Relaxed structures from a DFT study of an interstitial N2 molecule in amorphous In2O3

They can include metastable forms and reference structures, such as a clean host or a free molecule. Learned potentials proposed many of the starting structures, and made any amorphous part.

A periodic cell (In72N2O108), relaxed in r2SCAN:
182
Lattice="13.4333 0 0 0 13.4333 0 0 0 13.4333" pbc="T T T"
In 13.11 8.092 0.04
O 11.945 0.387 0.128
In 9.929 6.708 0.179
In 9.787 10.098 0.198
In 2.039 10.788 0.173
In 7.53 1.161 0.318
O 6.807 3.081 0.266
O 1.08 4.007 0.378
O 5.561 7.39 0.372
O 3.958 4.708 0.73
In 12.57 4.806 0.815
In 12.602 11.859 0.874
O 3.003 12.435 0.947
O 11.182 8.444 1.061
O 0.521 9.662 1.151
In 7.969 4.423 1.334
O 5.98 13.395 1.303
O 1.107 1.435 1.443
In 2.732 2.907 1.39
In 7.28 8.335 1.395
O 6.086 10.14 1.443
O 3.447 9.643 1.527
In 10.531 1.207 1.582
O 12.059 2.885 1.635
O 8.43 6.549 1.745
In 7.492 11.804 1.753
O 10.905 5.435 1.945
O 0.112 6.545 1.922
O 8.65 9.918 1.983
O 8.609 0.299 2.12
In 4.905 6.235 2.066
In 1.94 8.293 2.085
O 10.933 11.637 2.224
O 9.202 3.018 2.375
O 6.381 4.898 2.646
O 0.259 12.284 2.58
In 2.083 13.248 2.639
In 11.591 7.222 2.75
O 3.554 1.461 2.761
O 3.015 6.646 2.824
In 4.72 10.463 3.052
In 13.396 2.178 3.171
O 1.806 3.578 3.18
In 5.28 0.396 3.334
O 6.319 7.669 3.268
O 11.582 0.951 3.402
O 6.436 2.123 3.416
In 1.242 5.573 3.448
In 10.152 10.026 3.426
In 10.714 3.911 3.565
O 6.356 11.895 3.585
O 3.643 12.187 3.817
In 8.364 1.586 3.9
O 9.986 7.945 3.923
In 8.133 6.734 4.001
O 1.399 8.845 4.044
In 12.076 12.442 3.953
O 12.698 3.871 4.293
O 1.22 0.973 4.436
In 6.052 3.95 4.482
O 12.517 6.953 4.542
O 11.936 10.41 4.471
In 2.983 2.372 4.615
O 9.548 5.272 4.738
O 4.698 9.387 4.826
O 9.077 10.798 4.977
O 9.85 2.562 5.056
O 4.11 4.087 5.104
N 1.109 11.566 5.053
In 12.992 8.862 5.218
O 4.551 0.982 5.417
O 1.465 5.633 5.426
O 6.755 5.755 5.442
In 7.317 11.752 5.435
O 7.922 0.281 5.473
In 5.87 7.784 5.624
In 2.78 8.819 5.565
In 10.782 6.672 5.814
O 8.021 8.006 5.922
O 7.111 2.948 5.989
N 0.587 11.389 6.002
In 3.723 12.315 5.964
O 12.209 13.227 6.046
In 0.181 4.167 6.276
O 1.961 2.806 6.438
In 0.589 0.864 6.537
In 10.86 1.505 6.486
In 3.195 5.269 6.537
O 3.849 7.28 6.525
In 8.545 4.223 6.588
In 6.385 1.082 6.683
O 11.255 8.529 6.685
In 9.311 9.577 6.669
O 5.627 12.225 6.743
O 0.867 8.588 6.786
O 2.908 10.518 6.786
O 12.254 5.597 6.96
O 2.434 0.032 7.133
O 12.687 2.439 7.118
O 7.767 10.934 7.335
O 9.54 5.897 7.415
In 3.209 1.808 7.814
O 9.93 3.084 7.845
O 6.041 8.129 7.839
O 1.473 5.261 7.905
In 0.339 6.968 8.005
O 10.34 0.241 8.089
In 7.803 7.001 8.073
O 10.441 10.903 8.079
O 5.198 2.093 8.169
In 1.553 10.067 8.339
In 12.014 12.274 8.313
In 6.003 10.713 8.407
O 7.569 0.662 8.507
In 11.053 4.811 8.512
O 4.055 5.191 8.534
O 7.346 4.862 8.569
O 9.112 8.536 8.615
O 0.143 0.308 8.69
In 4.155 7.768 8.728
In 8.86 12.118 8.768
In 11.213 8.869 8.876
O 12.923 10.286 8.922
O 1.996 8.102 9.096
O 4.339 9.853 9.218
In 5.581 4.027 9.279
O 12.188 7 9.342
In 9.321 1.645 9.367
O 2.118 2.619 9.378
O 12.858 4.153 9.505
In 13.003 2.126 9.588
In 2.252 4.771 9.739
O 5.537 12.367 9.764
O 1.91 11.393 9.85
In 6.122 0.924 10.01
O 7.707 10.712 9.994
O 7.674 7.012 10.368
O 10.347 5.002 10.492
O 12.155 12.46 10.512
O 11.111 1.749 10.612
In 3.836 11.372 10.634
O 8.991 13.13 10.64
O 5.022 2.535 10.715
O 8.361 2.904 10.727
In 8.205 5.004 10.692
O 3.957 7.124 10.763
In 8.5 8.911 10.764
In 0.904 12.913 10.8
O 10.604 9.337 10.866
In 12.456 5.589 11.007
O 1.147 5.994 11.107
In 2.058 8.088 11.242
In 12.408 10.476 11.177
In 2.856 2.014 11.275
O 6.102 5.008 11.318
O 0.686 1.52 11.432
O 3.096 13.36 11.357
O 3.144 4.144 11.547
In 5.863 7.087 11.616
O 0.112 8.828 11.603
In 7.061 11.859 11.601
O 6.361 9.089 11.766
In 10.686 13.318 11.85
In 10.165 3.219 11.954
O 6.439 0.444 12.066
O 3.082 9.791 12.067
O 12.15 3.714 12.443
O 5.099 11.507 12.407
In 5.136 3.631 12.622
O 0.49 11.732 12.562
O 11.219 11.263 12.807
O 9.032 4.905 12.902
In 2.302 5.459 12.947
O 11.961 6.415 12.864
O 8.763 8.364 12.955
O 9.546 1.494 13.117
O 3.801 1.985 13.226
In 4.893 9.545 13.224
O 8.33 11.673 13.246
In 4.467 13.37 13.207
In 13.273 2.044 13.296
O 1.874 7.434 13.394

A periodic cell (In72N2O108), relaxed in HSE06:
182
Lattice="13.4333 0 0 0 13.4333 0 0 0 13.4333" pbc="T T T"
In 13.135 8.066 0.05
O 11.931 0.412 0.095
O 6.82 3.091 0.247
In 9.943 6.734 0.189
In 2.037 10.769 0.192
In 7.529 1.171 0.317
In 9.829 10.157 0.319
O 1.078 3.992 0.365
O 5.583 7.392 0.369
O 3.953 4.692 0.701
In 12.567 4.801 0.814
In 12.588 11.92 0.842
O 2.999 12.42 0.949
O 11.217 8.406 1.083
O 0.576 9.597 1.162
In 7.98 4.434 1.315
O 5.976 13.406 1.307
O 1.106 1.425 1.425
In 2.73 2.88 1.371
In 7.295 8.342 1.403
In 10.518 1.275 1.55
O 3.463 9.639 1.545
O 6.08 10.138 1.465
O 12.076 2.882 1.609
O 8.435 6.544 1.731
In 7.464 11.811 1.765
O 0.128 6.498 1.949
O 10.919 5.424 1.963
In 4.937 6.225 2.032
O 8.625 9.928 2.038
O 8.613 0.314 2.102
In 1.971 8.287 2.1
O 10.947 11.505 2.174
O 9.205 3.042 2.362
O 0.267 12.255 2.542
O 6.376 4.874 2.622
In 2.08 13.24 2.631
O 3.549 1.446 2.757
O 3.057 6.64 2.785
In 11.606 7.197 2.766
In 13.383 2.155 3.15
In 4.722 10.452 3.077
O 1.816 3.556 3.152
In 5.274 0.4 3.342
O 11.619 0.873 3.284
O 6.347 7.646 3.253
O 6.435 2.116 3.431
In 1.335 5.549 3.404
In 10.13 9.999 3.481
In 10.692 3.923 3.591
O 6.344 11.902 3.597
O 3.631 12.17 3.832
In 8.36 1.575 3.879
O 9.977 7.926 3.913
In 12.088 12.407 3.914
In 8.139 6.741 4.009
O 1.411 8.793 4.067
O 12.667 3.806 4.294
O 1.219 0.975 4.413
In 6.046 3.949 4.466
O 11.927 10.406 4.489
In 2.975 2.368 4.604
O 12.473 6.972 4.577
O 9.539 5.267 4.779
O 4.692 9.334 4.82
O 9.897 2.464 4.972
O 9.05 10.791 5.008
N 1.085 11.541 5.039
O 4.109 4.08 5.098
In 12.99 8.857 5.222
O 4.551 0.986 5.409
O 1.464 5.589 5.383
O 6.757 5.747 5.424
In 7.309 11.773 5.449
O 7.87 0.297 5.459
In 5.87 7.756 5.649
In 2.777 8.823 5.588
In 10.761 6.68 5.845
O 8.009 8.012 5.937
O 7.119 2.972 5.98
N 0.592 11.409 6.002
In 3.706 12.329 5.967
O 12.21 13.252 5.992
In 0.153 4.176 6.24
O 1.954 2.811 6.421
In 0.573 0.875 6.514
In 10.869 1.511 6.474
In 3.175 5.259 6.529
O 3.815 7.271 6.546
In 8.459 4.297 6.647
In 6.378 1.121 6.681
O 11.213 8.542 6.694
In 9.276 9.588 6.701
O 5.606 12.223 6.733
O 0.84 8.592 6.803
O 2.883 10.525 6.792
O 12.232 5.588 6.969
O 2.422 0.063 7.103
O 12.684 2.449 7.099
O 7.76 10.979 7.364
O 9.523 5.918 7.454
In 3.2 1.828 7.794
O 9.896 3.097 7.803
O 6.021 8.034 7.834
O 1.452 5.278 7.886
In 0.34 6.976 8.02
O 10.343 0.257 8.076
In 7.81 7.032 8.136
O 10.441 10.928 8.087
O 5.182 2.082 8.171
In 1.526 10.085 8.348
In 12.009 12.289 8.335
In 6 10.827 8.425
O 7.564 0.682 8.516
In 11.046 4.774 8.499
O 4.004 5.075 8.512
O 7.318 4.885 8.594
O 9.093 8.577 8.638
O 0.119 0.312 8.665
In 4.145 7.829 8.727
In 8.877 12.126 8.795
In 11.208 8.878 8.863
O 12.915 10.304 8.925
O 2.003 8.145 9.11
O 4.394 9.888 9.219
In 9.326 1.659 9.345
In 5.565 4.029 9.292
O 12.209 7.031 9.348
O 2.111 2.585 9.377
O 12.845 4.135 9.51
In 13.014 2.114 9.59
In 2.216 4.729 9.709
O 1.925 11.412 9.847
O 5.509 12.403 9.784
In 6.137 0.929 10.022
O 7.715 10.745 10.037
O 7.708 7.031 10.414
O 10.355 5.009 10.469
O 12.184 12.453 10.526
O 11.117 1.759 10.588
O 9.022 13.157 10.631
O 5.045 2.534 10.719
O 8.397 2.932 10.704
In 8.21 5.018 10.713
O 3.983 7.157 10.733
In 3.835 11.37 10.652
In 8.519 8.943 10.814
O 10.62 9.338 10.832
In 0.911 12.896 10.831
In 12.451 5.598 10.989
O 1.15 5.979 11.073
In 12.393 10.461 11.184
In 2.867 1.999 11.266
O 6.1 5.022 11.321
In 2.066 8.078 11.252
O 0.69 1.504 11.43
O 3.092 13.355 11.382
O 3.132 4.122 11.517
In 5.867 7.102 11.612
O 0.135 8.85 11.637
In 7.066 11.859 11.646
O 6.382 9.086 11.806
In 10.706 13.342 11.822
In 10.177 3.231 11.933
O 6.459 0.436 12.071
O 3.092 9.786 12.087
O 12.147 3.715 12.44
O 5.102 11.51 12.412
In 5.139 3.63 12.618
O 0.498 11.723 12.586
O 11.211 11.274 12.79
O 9.053 4.932 12.892
In 2.293 5.423 12.917
O 11.976 6.406 12.861
O 8.824 8.428 12.996
O 9.539 1.525 13.103
O 3.81 1.978 13.215
In 4.904 9.554 13.241
In 4.46 13.362 13.222
In 13.278 2.056 13.284
O 8.32 11.669 13.286
O 1.882 7.385 13.373
